Relaxed structures: Fm-3m Co(100) on Cmc21 WP2(010)

8 cells of Co(100) on 3 of WP2(010), with [011] along [001]; the film is strained by +0.4% and −4.0% in the plane and +2.0% along its normal. The learned potential PET-MAD placed the film on the substrate, for up to three pairs of terminations. DFT then relaxed up to 6 Å on each side of the interface, with the rest of the substrate held and the rest of the film rigid, and the same atoms of each slab alone.

The interface (Co56P36W18), relaxed in r2SCAN+rVV10:
110
Lattice="0 4.9722 0 -9.5147 0 0 0 0 40.96" pbc="T T F"
P -7.925 3.789 6.542
P -4.753 3.789 6.542
P -1.582 3.789 6.542
P -7.925 0.565 7.91
P -4.753 0.565 7.91
P -1.582 0.565 7.91
W -9.511 2.5 7.95
W -6.339 2.5 7.95
W -3.168 2.5 7.95
P -7.925 3.082 9.685
P -4.753 3.082 9.685
P -1.582 3.082 9.685
W -9.511 4.971 9.848
W -6.34 4.971 9.848
W -3.168 4.971 9.848
P -7.926 1.459 11.083
P -4.755 1.459 11.083
P -1.583 1.459 11.083
P -6.343 3.981 12.175
P -3.172 3.981 12.175
P 0 3.981 12.175
W -7.929 2.482 13.373
W -4.757 2.482 13.373
W -1.586 2.482 13.373
P -6.343 0.583 13.638
P -3.172 0.583 13.638
P 0 0.583 13.638
P -6.343 3.069 15.188
P -3.172 3.069 15.188
P 0 3.069 15.188
W -7.929 4.968 15.453
W -4.757 4.968 15.453
W -1.586 4.968 15.453
P -6.343 1.495 16.651
P -3.172 1.495 16.651
P 0 1.495 16.651
P -7.929 3.959 17.74
P -4.757 3.959 17.74
P -1.586 3.959 17.738
W -9.512 2.484 18.968
W -6.343 2.486 18.966
W -3.174 2.484 18.968
P -7.928 0.579 19.186
P -4.758 0.579 19.186
P -1.586 0.591 19.173
P -7.902 3.109 20.832
P -4.784 3.109 20.832
P -1.586 3.125 20.773
W -6.343 0 20.969
W -3.171 0.001 20.962
W -0.001 0.001 20.962
P -1.586 1.437 22.096
P -7.962 1.434 22.204
P -4.724 1.434 22.204
Co -6.343 3.357 23.546
Co -6.343 0.8 23.629
Co -8.727 0.222 23.895
Co -3.958 0.223 23.895
Co -1.585 0.158 23.877
Co -1.585 2.745 23.901
Co -8.708 2.803 23.904
Co -3.977 2.804 23.904
Co -2.78 1.511 25.625
Co -0.39 1.511 25.625
Co -7.509 1.636 25.631
Co -5.176 1.636 25.631
Co -7.494 4.119 25.605
Co -5.191 4.119 25.605
Co -2.786 3.995 25.657
Co -0.384 3.995 25.657
Co -8.711 0.318 27.409
Co -3.974 0.318 27.409
Co -1.585 0.292 27.419
Co -6.343 0.361 27.436
Co -8.71 2.8 27.417
Co -6.343 2.848 27.437
Co -3.975 2.8 27.417
Co -1.585 2.766 27.418
Co -7.532 1.563 29.2
Co -5.153 1.563 29.2
Co -2.774 1.563 29.2
Co -0.396 1.563 29.2
Co -7.532 4.049 29.2
Co -5.153 4.049 29.2
Co -2.774 4.049 29.2
Co -0.396 4.049 29.2
Co -8.721 0.32 30.985
Co -6.342 0.32 30.985
Co -3.964 0.32 30.985
Co -1.585 0.32 30.985
Co -8.721 2.806 30.985
Co -6.342 2.806 30.985
Co -3.964 2.806 30.985
Co -1.585 2.806 30.985
Co -7.532 1.563 32.77
Co -5.153 1.563 32.77
Co -2.774 1.563 32.77
Co -0.396 1.563 32.77
Co -7.532 4.049 32.77
Co -5.153 4.049 32.77
Co -2.774 4.049 32.77
Co -0.396 4.049 32.77
Co -8.721 0.32 34.556
Co -6.342 0.32 34.556
Co -3.964 0.32 34.556
Co -1.585 0.32 34.556
Co -8.721 2.806 34.556
Co -6.342 2.806 34.556
Co -3.964 2.806 34.556
Co -1.585 2.806 34.556

The strained slab of Fm-3m Co(100) alone (Co56), relaxed in r2SCAN+rVV10:
56
Lattice="0 4.9722 0 -9.5147 0 0 0 0 24" pbc="T T F"
Co -8.721 0.182 6.688
Co -6.342 0.182 6.688
Co -3.963 0.182 6.688
Co -1.585 0.182 6.688
Co -8.721 2.669 6.688
Co -6.342 2.669 6.688
Co -3.963 2.669 6.688
Co -1.585 2.669 6.688
Co -7.531 1.425 8.422
Co -5.153 1.425 8.422
Co -2.774 1.425 8.422
Co -0.395 1.425 8.422
Co -7.531 3.912 8.422
Co -5.153 3.912 8.422
Co -2.774 3.912 8.422
Co -0.395 3.912 8.422
Co -8.721 0.182 10.221
Co -6.342 0.182 10.221
Co -3.963 0.182 10.221
Co -1.585 0.182 10.221
Co -8.721 2.669 10.221
Co -6.342 2.669 10.221
Co -3.963 2.669 10.221
Co -1.585 2.669 10.221
Co -7.531 1.425 12
Co -5.153 1.425 12
Co -2.774 1.425 12
Co -0.395 1.425 12
Co -7.531 3.912 12
Co -5.153 3.912 12
Co -2.774 3.912 12
Co -0.395 3.912 12
Co -8.721 0.182 13.785
Co -6.342 0.182 13.785
Co -3.963 0.182 13.785
Co -1.585 0.182 13.785
Co -8.721 2.669 13.785
Co -6.342 2.669 13.785
Co -3.963 2.669 13.785
Co -1.585 2.669 13.785
Co -7.531 1.425 15.571
Co -5.153 1.425 15.571
Co -2.774 1.425 15.571
Co -0.395 1.425 15.571
Co -7.531 3.912 15.571
Co -5.153 3.912 15.571
Co -2.774 3.912 15.571
Co -0.395 3.912 15.571
Co -8.721 0.182 17.356
Co -6.342 0.182 17.356
Co -3.963 0.182 17.356
Co -1.585 0.182 17.356
Co -8.721 2.669 17.356
Co -6.342 2.669 17.356
Co -3.963 2.669 17.356
Co -1.585 2.669 17.356
